Ra2ErMoO6 (Fm-3m)

Ra2ErMoO6 was built from Ra2YMoO6 (Fm-3m; itself a constructed crystal) by replacing Y by Er.

PBEsol: plane-wave DFT (our DFT code), gave the structure
PBEsol+U: plane-wave DFT (VASP; U = 6 eV on Er f), relaxed for itself
LDA (VWN): all-electron DFT (FLEUR), at the PBEsol geometry

Computing times, on virtual CPUs of a shared Intel Xeon server
Method | k-points | One run
PBEsol (our DFT code) | 7×7×7 | 2.9 min on 1 CPU
PBEsol+U (VASP) | 7×7×7 | not given
LDA (VWN) (FLEUR) | 7×7×7 | not given
r2SCAN (our DFT code) | 7×7×7 | 2.5 min on 2 CPUs
One run is the wall time to compute the 10-atom cell from scratch, at fixed geometry with those k-points, plus any analysis of its bands, orbitals and charges, which differs between methods.

PBEsol often misses the gap of magnetic compounds like this one. PBEsol: Without U the 4f levels lie too near the Fermi level. PBEsol+U: An open 4f shell can settle in one of several states. LDA (VWN): The open 4f shell is treated as ordinary bands, which puts it at or too near the Fermi level, so gaps aren't realistic. The density of states is a broadened average over interpolated bands, and can be 20% or more from the value at the Fermi level itself. The spins were started parallel, and another order may lie lower.

The crystal is cubic (Fm-3m). Its primitive cell in JSON:
{"lattice_angstrom": [[-2.9729, -2.9729, 4.2043], [-2.9729, 2.9729, 4.2043], [-5.9458, 0.0, 0.0]], "species": ["O", "O", "O", "O", "O", "O", "Er", "Mo", "Ra", "Ra"], "fractional": [[0.733, 0.267, 0.267], [0.267, 0.733, 0.733], [0.267, 0.733, 0.267], [0.733, 0.267, 0.733], [0.267, 0.267, 0.733], [0.733, 0.733, 0.267], [0.0, 0.0, 0.0], [0.5, 0.5, 0.5], [0.25, 0.25, 0.25], [0.75, 0.75, 0.75]]}

Method | Formation energy (eV/atom) | Spin moment per atom (μB) | Volume per atom (Å³) | Density of states at E_F (states/eV per atom)
PBEsol | −2.793 | 0.21 | 14.86 | 1.02
PBEsol+U | n/a | 0.29 | n/a | 0.37
LDA (VWN) | n/a | 0.22 | n/a | 1.32

It has no band gap in PBEsol.